Relaxed surfaces of ZnTeO4 (Cmmm)

Miller indices refer to the conventional cell with roughly a = 6.4 Å, b = 6.5 Å, c = 3.2 Å. A slab's termination, or an adsorbate's site, needn't be the most stable one. Unless it was free, the lattice is the bulk crystal's, which may come from another functional.

A (010) slab (16 O, 4 Te and 4 Zn atoms), relaxed in r2SCAN:
24
Lattice="3.0717 0 0 0 6.3529 0 0 0 27.2668" pbc="T T F"
O 0 0 7.086
Te 1.536 0 8.316
O 1.536 1.888 8.346
O 1.536 4.465 8.346
Zn 0 3.176 8.561
O 0 0 9.636
O 0 3.176 10.65
Zn 0 0 11.787
O 1.536 1.311 11.897
Te 1.536 3.176 11.935
O 1.536 5.042 11.897
O 0 3.176 13.194
O 0 0 14.072
Te 1.536 0 15.332
O 1.536 1.865 15.37
O 1.536 4.488 15.37
Zn 0 3.176 15.48
O 0 0 16.617
O 0 3.176 17.631
Zn 0 0 18.706
O 1.536 1.289 18.921
O 1.536 5.064 18.921
Te 1.536 3.176 18.951
O 0 3.176 20.181

A (131) slab (24 O, 6 Te and 6 Zn atoms), relaxed in r2SCAN:
36
Lattice="5.6283 0 0 -1.909 6.7934 0 0 0 24.2016" pbc="T T F"
O 2.094 3.044 6.964
O 1.494 0.475 7.69
O 4.648 2.656 7.65
O 4.113 0.05 7.814
Te 2.939 1.58 7.768
Zn 2.05 4.794 7.839
O 3.667 4.873 8.926
Zn 0.183 0.08 9.116
O 0.693 4.542 9.321
Te -0.92 3.383 9.431
O 3.046 2.253 9.597
O 0.095 1.911 9.985
O -0.329 6.689 10.664
O 2.351 6.411 11.112
Te 0.733 5.273 11.235
Zn 1.635 1.822 11.276
O -0.873 4.092 11.286
O 1.787 3.807 11.708
O 3.242 1.773 12.493
O 0.274 1.488 12.916
Zn 3.394 3.758 12.926
Te 4.296 0.307 12.966
O 0.769 5.963 13.09
O 3.449 5.685 13.538
O -0.694 3.669 14.217
O 1.984 3.327 14.605
Te 0.321 2.197 14.771
O 4.336 1.037 14.88
Zn -0.782 5.5 15.085
O 1.363 0.707 15.276
Zn 2.979 0.786 16.363
Te 2.09 4 16.434
O 0.916 5.53 16.387
O 3.536 5.105 16.512
O 0.381 2.924 16.551
O 2.936 2.536 17.238
